Relaxed structures from a DFT study of Cl on O's site in ZrO2 (P21/c); on the O site with 3 Zr at a mean 2.09 Å

They can include metastable forms, forms that only their symmetry keeps from distorting, and reference structures, such as a clean host or a free molecule. Many lattices were held, and may come from another functional. Learned potentials proposed many of the starting structures, and made any amorphous part.

A supercell with the defect (1 Cl, 95 O and 48 Zr atoms, charge +2, net moment 1 μB), relaxed in HSE06:
144
Lattice="-4.2917 -10.4497 -5.2508 4.2917 -10.4497 5.2508 -11.1685 5.2249 5.2802" pbc="T T T"
Zr -3.366 -10.215 -3.713
O -4.952 -9.132 -2.759
O -4.495 -11.823 -2.493
O -4.533 -6.608 -2.517
O -2.626 -14.796 -1.823
O -7.776 -9.584 -1.845
O -2.635 -9.577 -1.819
O -2.799 -4.513 -1.754
Zr -6.055 -10.672 -1.533
Zr -6.125 -5.525 -1.53
Zr -3.811 -13.296 -1.072
Zr -8.987 -8.086 -1.085
Zr -3.831 -8.069 -1.092
O -2.087 -17.412 -0.803
O -7.244 -12.168 -0.805
O -2.101 -12.182 -0.789
O -7.277 -6.989 -0.777
O -2.087 -6.996 -0.801
O -12.44 -6.922 -0.759
O -0.162 -19.538 -0.116
O -5.386 -14.426 -0.108
O -0.22 -14.387 -0.106
O -10.551 -9.177 -0.092
O -5.389 -9.201 -0.123
O -0.245 -9.172 -0.101
O -10.544 -3.954 -0.091
O -5.492 -4.032 -0.078
O -0.252 -3.957 -0.105
O -4.923 -11.728 0.129
O -10.094 -6.501 0.149
O -4.931 -6.519 0.123
O -3.071 -3.442 0.713
O -3.07 -13.96 0.815
O -8.206 -8.749 0.807
O -3.069 -8.72 0.817
O -13.331 -3.483 0.842
O -8.235 -3.497 0.834
Zr -1.343 -18.059 1.105
Zr -6.486 -12.834 1.11
Zr -1.366 -12.844 1.091
Zr -11.652 -7.62 1.131
Zr -6.495 -7.626 1.118
Zr -1.359 -7.606 1.107
Zr -1.295 -2.465 1.189
Zr -11.61 -2.388 1.151
Zr -6.535 -2.397 1.153
Zr -4.276 -15.463 1.544
Zr 0.907 -15.469 1.541
Zr -4.251 -10.235 1.527
Zr 0.801 -10.184 1.51
Zr -4.243 -5.012 1.538
Zr 0.921 -5.025 1.528
Zr -4.24 0.195 1.527
Zr -9.396 -10.221 1.56
Zr -9.404 -5.018 1.557
O -2.507 -0.916 1.739
O -2.572 -16.596 1.835
O -2.535 -11.327 1.829
O -2.523 -6.088 1.818
O -7.689 -11.351 1.865
O -12.85 -6.121 1.867
O -7.688 -6.128 1.855
O -7.692 -0.891 1.868
O -0.757 -14.369 2.51
O -5.829 -14.328 2.523
O -10.968 -9.103 2.54
O -5.811 -9.101 2.522
O -0.659 -9.1 2.53
O -5.805 -3.88 2.524
O -0.661 -3.89 2.525
O -5.816 1.328 2.523
O -10.965 -3.89 2.55
O -5.339 -6.556 2.747
O -5.37 -17.033 2.773
O -10.5 -11.771 2.773
O -5.35 -11.792 2.761
O -0.248 -11.828 2.751
O -10.517 -6.573 2.785
O -0.207 -6.57 2.762
O -10.517 -1.352 2.788
O -5.361 -1.342 2.758
O -8.642 -14.768 3.44
O -3.519 -14.816 3.446
O -3.494 -9.571 3.44
O -3.464 -4.317 3.398
O 1.693 -9.622 3.45
O -8.628 -9.544 3.46
O -8.633 -4.332 3.451
O -8.633 0.912 3.456
Cl 2.438 -12.543 3.602
Zr -6.895 -10.653 3.732
Zr -1.803 -10.681 3.744
Zr -1.767 -5.46 3.746
Zr -6.915 -5.44 3.74
Zr -6.926 -15.893 3.757
Zr -12.067 -10.657 3.761
Zr -12.083 -5.451 3.754
Zr -12.118 -0.242 3.769
Zr -6.918 -0.209 3.751
Zr 0.18 -13.415 4.141
Zr -4.689 -13.293 4.169
Zr -9.74 -13.197 4.19
Zr -9.825 -8.051 4.193
Zr 0.484 -8.061 4.181
Zr -4.658 -8.047 4.155
Zr -9.834 -2.84 4.178
Zr -4.667 -2.83 4.155
Zr -9.834 2.402 4.172
O -2.954 -12.202 4.47
O -8.074 -12.138 4.504
O -2.952 -6.954 4.46
O -8.102 -6.944 4.499
O -8.126 -1.717 4.483
O -6.232 -3.955 5.146
O -6.247 -9.159 5.157
O -1.083 -9.216 5.15
O -0.635 -11.781 5.37
O -10.933 -11.692 5.403
O -5.766 -11.703 5.399
O -10.948 -6.468 5.416
O -5.759 -6.497 5.369
O -0.63 -6.523 5.388
O -10.95 -1.271 5.408
O -5.786 -1.259 5.386
O -11.076 4.014 5.389
O 1.248 -8.743 6.047
O -3.894 -3.502 6.038
O -9.067 -8.691 6.13
O -3.917 -8.73 6.061
O -9.067 -3.535 6.093
O -9.103 1.743 6.075
Zr -7.278 -7.685 6.338
Zr -7.345 -2.357 6.341
Zr -2.194 -7.637 6.374
Zr -5.097 -10.233 6.811
Zr -5.053 -5.012 6.764
O -8.456 -5.94 6.941
O -8.532 -11.318 7.105
O -3.371 -6.112 7.088
O -8.537 -0.887 7.101
O -6.653 -9.12 7.783
O -6.631 -3.824 7.76
O -6.178 -6.515 7.991
Zr -7.594 -5.149 8.957
